Relaxed structures from a DFT study of Si3H8 adsorbed on Si-terminated TiSi(210) (axes b < c < a)

They can include metastable forms and reference structures, such as a clean host or a free molecule. Learned potentials proposed many of the starting structures, and made any amorphous part.

A slab (H8Si35Ti32), relaxed in rev-vdW-DF2 with the first 36 atoms held:
75
Lattice="10.9641 0 0 -4.5495 8.8918 0 0 0 25" pbc="T T F"
Si -0.157 1.901 6
Si 4.657 3.206 6
Si -2.432 6.347 6
Si 2.382 7.652 6
Ti 2.087 3.151 6.142
Ti 6.984 4.295 6.142
Ti -0.188 7.597 6.142
Ti 4.709 8.741 6.142
Ti 1.447 0.019 6.636
Ti 6.344 1.162 6.636
Ti -0.828 4.465 6.636
Ti 4.069 5.608 6.636
Si 3.774 1.107 6.778
Si 8.588 2.413 6.778
Si 1.499 5.553 6.778
Si 6.313 6.859 6.778
Si 8.401 0.67 8.426
Si 2.251 1.975 8.426
Si 6.126 5.116 8.426
Si -0.024 6.421 8.426
Ti -0.319 1.92 8.568
Ti 4.578 3.064 8.568
Ti -2.594 6.366 8.568
Ti 2.303 7.51 8.568
Ti 7.73 3.234 9.062
Ti 1.663 4.377 9.062
Ti 5.455 7.68 9.062
Ti -0.612 8.823 9.062
Si 6.182 1.181 9.204
Si -0.907 4.322 9.204
Si 3.907 5.627 9.204
Si -3.182 8.768 9.204
Si -0.155 0.744 10.852
Si 3.72 3.885 10.852
Si -2.43 5.19 10.852
Si 1.445 8.331 10.852
Ti 8.233 0.704 11.027
Ti 2.174 1.815 11.019
Ti 5.947 5.14 11.044
Ti -0.115 6.281 11.007
Ti 5.32 1.99 11.498
Ti -0.761 3.156 11.459
Ti 3.054 6.458 11.5
Ti -3.01 7.581 11.499
Si 7.604 3.133 11.637
Si 1.513 4.383 11.61
Si 5.366 7.585 11.634
Si -0.752 8.776 11.628
Si 1.271 2.712 13.325
Ti -2.516 5.083 13.34
Ti 1.334 8.332 13.35
Si 3.908 8.367 13.444
Ti -0.203 0.656 13.52
Ti 3.513 3.905 13.471
Si 6.157 3.9 13.528
Si -0.954 7.143 13.523
Ti 2.932 0.807 13.777
Ti 7.883 1.901 13.836
Ti 5.583 6.343 13.787
Ti 0.719 5.229 13.851
Si 5.25 1.793 14.15
Si -0.953 3.263 14.072
Si 2.979 6.351 14.189
Si -3.208 7.567 14.162
H 3.564 3.653 15.316
H 2.799 0.893 15.636
H 7.962 1.477 15.682
H 0.838 4.841 15.69
Si 1.266 1.395 15.763
Si 2 3.715 15.786
Si 9.508 1.062 15.85
H 4.739 8.701 16.656
H 9.863 2.115 16.871
H 1.127 0.75 17.12
H 2.406 4.184 17.162

A slab (H8Si35Ti32), relaxed in rev-vdW-DF2 with the first 36 atoms held:
75
Lattice="10.9641 0 0 -4.5495 8.8918 0 0 0 25" pbc="T T F"
Si -0.157 1.901 6
Si 4.657 3.206 6
Si -2.432 6.347 6
Si 2.382 7.652 6
Ti 2.087 3.151 6.142
Ti 6.984 4.295 6.142
Ti -0.188 7.597 6.142
Ti 4.709 8.741 6.142
Ti 1.447 0.019 6.636
Ti 6.344 1.162 6.636
Ti -0.828 4.465 6.636
Ti 4.069 5.608 6.636
Si 3.774 1.107 6.778
Si 8.588 2.413 6.778
Si 1.499 5.553 6.778
Si 6.313 6.859 6.778
Si 8.401 0.67 8.426
Si 2.251 1.975 8.426
Si 6.126 5.116 8.426
Si -0.024 6.421 8.426
Ti -0.319 1.92 8.568
Ti 4.578 3.064 8.568
Ti -2.594 6.366 8.568
Ti 2.303 7.51 8.568
Ti 7.73 3.234 9.062
Ti 1.663 4.377 9.062
Ti 5.455 7.68 9.062
Ti -0.612 8.823 9.062
Si 6.182 1.181 9.204
Si -0.907 4.322 9.204
Si 3.907 5.627 9.204
Si -3.182 8.768 9.204
Si -0.155 0.744 10.852
Si 3.72 3.885 10.852
Si -2.43 5.19 10.852
Si 1.445 8.331 10.852
Ti 8.236 0.707 11.026
Ti 2.155 1.827 11.04
Ti 5.957 5.132 11.035
Ti -0.106 6.277 11.027
Ti 5.325 2.005 11.508
Ti -0.75 3.15 11.498
Ti 3.055 6.442 11.483
Ti -3.008 7.586 11.489
Si 1.514 4.359 11.611
Si 5.373 7.574 11.648
Si -0.757 8.803 11.623
Si 7.622 3.135 11.655
Ti 3.591 3.929 13.346
Ti -2.484 5.091 13.347
Ti 1.317 8.369 13.346
Si 3.878 8.351 13.39
Ti -0.211 0.651 13.483
Si 1.308 2.77 13.491
Si 6.181 3.929 13.539
Si -0.954 7.184 13.515
Ti 2.938 0.842 13.796
Ti 0.663 5.288 13.758
Ti 7.902 1.879 13.862
Ti 5.567 6.363 13.87
Si 2.932 6.305 14.14
Si -3.202 7.568 14.112
Si 5.239 1.847 14.182
Si -0.93 3.274 14.156
H 2.779 0.961 15.653
H 7.915 1.205 15.66
Si 9.457 0.745 15.783
Si 1.177 0.942 15.81
H 5.491 6.396 15.858
H 1.08 2.266 16.519
Si 4.768 7.458 16.729
H -3.418 8.79 16.895
H 9.767 1.607 16.984
H 3.439 6.874 17.078
H 5.637 7.381 17.945

A slab (H8Si35Ti32), relaxed in rev-vdW-DF2 with the first 36 atoms held:
75
Lattice="10.9641 0 0 -4.5495 8.8918 0 0 0 25" pbc="T T F"
Si -0.157 1.901 6
Si 4.657 3.206 6
Si -2.432 6.347 6
Si 2.382 7.652 6
Ti 2.087 3.151 6.142
Ti 6.984 4.295 6.142
Ti -0.188 7.597 6.142
Ti 4.709 8.741 6.142
Ti 1.447 0.019 6.636
Ti 6.344 1.162 6.636
Ti -0.828 4.465 6.636
Ti 4.069 5.608 6.636
Si 3.774 1.107 6.778
Si 8.588 2.413 6.778
Si 1.499 5.553 6.778
Si 6.313 6.859 6.778
Si 8.401 0.67 8.426
Si 2.251 1.975 8.426
Si 6.126 5.116 8.426
Si -0.024 6.421 8.426
Ti -0.319 1.92 8.568
Ti 4.578 3.064 8.568
Ti -2.594 6.366 8.568
Ti 2.303 7.51 8.568
Ti 7.73 3.234 9.062
Ti 1.663 4.377 9.062
Ti 5.455 7.68 9.062
Ti -0.612 8.823 9.062
Si 6.182 1.181 9.204
Si -0.907 4.322 9.204
Si 3.907 5.627 9.204
Si -3.182 8.768 9.204
Si -0.155 0.744 10.852
Si 3.72 3.885 10.852
Si -2.43 5.19 10.852
Si 1.445 8.331 10.852
Ti 8.232 0.674 11.015
Ti 2.174 1.828 11.031
Ti 5.952 5.152 11.014
Ti -0.115 6.266 11.035
Ti 5.327 1.984 11.46
Ti -0.716 3.144 11.483
Ti 3.053 6.459 11.501
Ti -3.026 7.595 11.5
Si 7.661 3.103 11.623
Si 1.532 4.362 11.643
Si 5.344 7.592 11.647
Si -0.767 8.795 11.606
Si 6.126 3.879 13.282
Ti 1.293 8.374 13.339
Ti -0.192 0.646 13.351
Si 1.336 2.74 13.513
Ti 3.602 3.967 13.471
Ti -2.51 5.025 13.482
Si -1 7.193 13.468
Si 3.899 8.411 13.518
Ti 2.913 0.8 13.758
Ti 0.619 5.284 13.822
Ti 5.603 6.338 13.827
Ti 7.809 1.991 13.916
Si 5.207 1.821 14.106
Si -0.898 3.079 14.107
Si 2.884 6.362 14.127
Si -3.218 7.666 14.188
H 3.666 3.726 15.331
Si 7.207 4.129 15.672
Si 4.859 4.764 15.747
H 0.393 5.525 15.673
H 5.371 6.345 15.659
H 7.538 2.556 15.767
Si -1.184 5.237 15.835
H -1.51 6.456 16.655
H -1.038 4.105 16.812
H 7.606 4.452 17.097
H 4.313 4.986 17.126

A slab (H8Si35Ti32), relaxed in rev-vdW-DF2 with the first 36 atoms held:
75
Lattice="10.9641 0 0 -4.5495 8.8918 0 0 0 25" pbc="T T F"
Si -0.157 1.901 6
Si 4.657 3.206 6
Si -2.432 6.347 6
Si 2.382 7.652 6
Ti 2.087 3.151 6.142
Ti 6.984 4.295 6.142
Ti -0.188 7.597 6.142
Ti 4.709 8.741 6.142
Ti 1.447 0.019 6.636
Ti 6.344 1.162 6.636
Ti -0.828 4.465 6.636
Ti 4.069 5.608 6.636
Si 3.774 1.107 6.778
Si 8.588 2.413 6.778
Si 1.499 5.553 6.778
Si 6.313 6.859 6.778
Si 8.401 0.67 8.426
Si 2.251 1.975 8.426
Si 6.126 5.116 8.426
Si -0.024 6.421 8.426
Ti -0.319 1.92 8.568
Ti 4.578 3.064 8.568
Ti -2.594 6.366 8.568
Ti 2.303 7.51 8.568
Ti 7.73 3.234 9.062
Ti 1.663 4.377 9.062
Ti 5.455 7.68 9.062
Ti -0.612 8.823 9.062
Si 6.182 1.181 9.204
Si -0.907 4.322 9.204
Si 3.907 5.627 9.204
Si -3.182 8.768 9.204
Si -0.155 0.744 10.852
Si 3.72 3.885 10.852
Si -2.43 5.19 10.852
Si 1.445 8.331 10.852
Ti 8.221 0.685 11.044
Ti 2.171 1.823 11.033
Ti 5.96 5.141 11.029
Ti -0.097 6.271 11.039
Ti 5.328 2.017 11.442
Ti -0.742 3.14 11.504
Ti 3.046 6.443 11.502
Ti -3.023 7.599 11.506
Si 7.634 3.132 11.64
Si 1.517 4.337 11.627
Si 5.347 7.58 11.624
Si -0.75 8.804 11.65
Ti 3.596 3.919 13.336
Ti -0.198 0.626 13.359
Ti -2.477 5.088 13.356
Si 1.311 2.723 13.523
Si 6.197 3.951 13.504
Si -0.983 7.17 13.466
Ti 1.334 8.324 13.476
Si 3.936 8.354 13.53
Ti 7.84 1.899 13.842
Ti 0.678 5.292 13.797
Ti 5.619 6.361 13.775
Ti 2.937 0.824 13.868
Si 5.176 1.888 13.967
Si 3.047 6.239 14.142
Si -0.934 3.172 14.186
Si -3.192 7.619 14.206
H 0.411 5.462 15.638
H 7.482 1.886 15.704
Si 6.471 0.609 15.826
Si 0.814 7.019 15.812
H 3.212 0.806 15.903
H -0.438 7.403 16.561
Si 4.394 1.37 16.749
H 4.154 2.838 16.904
H 1.847 6.785 16.878
H 7.297 0.032 16.952
H 4.08 0.719 18.067

A slab (H8Si35Ti32), relaxed in rev-vdW-DF2 with the first 36 atoms held:
75
Lattice="10.9641 0 0 -4.5495 8.8918 0 0 0 25" pbc="T T F"
Si -0.157 1.901 6
Si 4.657 3.206 6
Si -2.432 6.347 6
Si 2.382 7.652 6
Ti 2.087 3.151 6.142
Ti 6.984 4.295 6.142
Ti -0.188 7.597 6.142
Ti 4.709 8.741 6.142
Ti 1.447 0.019 6.636
Ti 6.344 1.162 6.636
Ti -0.828 4.465 6.636
Ti 4.069 5.608 6.636
Si 3.774 1.107 6.778
Si 8.588 2.413 6.778
Si 1.499 5.553 6.778
Si 6.313 6.859 6.778
Si 8.401 0.67 8.426
Si 2.251 1.975 8.426
Si 6.126 5.116 8.426
Si -0.024 6.421 8.426
Ti -0.319 1.92 8.568
Ti 4.578 3.064 8.568
Ti -2.594 6.366 8.568
Ti 2.303 7.51 8.568
Ti 7.73 3.234 9.062
Ti 1.663 4.377 9.062
Ti 5.455 7.68 9.062
Ti -0.612 8.823 9.062
Si 6.182 1.181 9.204
Si -0.907 4.322 9.204
Si 3.907 5.627 9.204
Si -3.182 8.768 9.204
Si -0.155 0.744 10.852
Si 3.72 3.885 10.852
Si -2.43 5.19 10.852
Si 1.445 8.331 10.852
Ti 8.231 0.691 11.015
Ti 2.183 1.815 11.026
Ti 5.944 5.145 11.038
Ti -0.108 6.262 11.038
Ti 5.321 1.994 11.491
Ti -0.736 3.137 11.498
Ti 3.047 6.455 11.478
Ti -3.03 7.591 11.502
Si 7.623 3.133 11.625
Si 1.532 4.349 11.62
Si 5.336 7.593 11.634
Si -0.763 8.781 11.621
Ti -0.21 0.651 13.35
Ti 1.298 8.377 13.343
Si 1.354 2.715 13.485
Si 6.155 3.901 13.451
Ti 3.592 3.966 13.467
Ti -2.508 5.01 13.493
Si -0.988 7.163 13.524
Si 3.901 8.393 13.522
Ti 2.942 0.792 13.778
Ti 7.881 1.939 13.802
Ti 0.633 5.251 13.753
Ti 5.548 6.341 13.804
Si 5.244 1.819 14.15
Si -0.85 3.125 14.123
Si 2.854 6.361 14.087
Si -3.233 7.648 14.159
H 3.493 3.756 15.338
H 8.289 5.225 15.35
H 7.867 2.058 15.662
H 5.42 6.324 15.656
Si 4.444 4.993 15.836
Si 8.073 3.676 15.863
H -1.741 3.6 16.827
H 3.476 5.642 16.787
Si 6.109 3.953 17.142
H 5.693 2.638 17.73
H 6.384 4.909 18.267
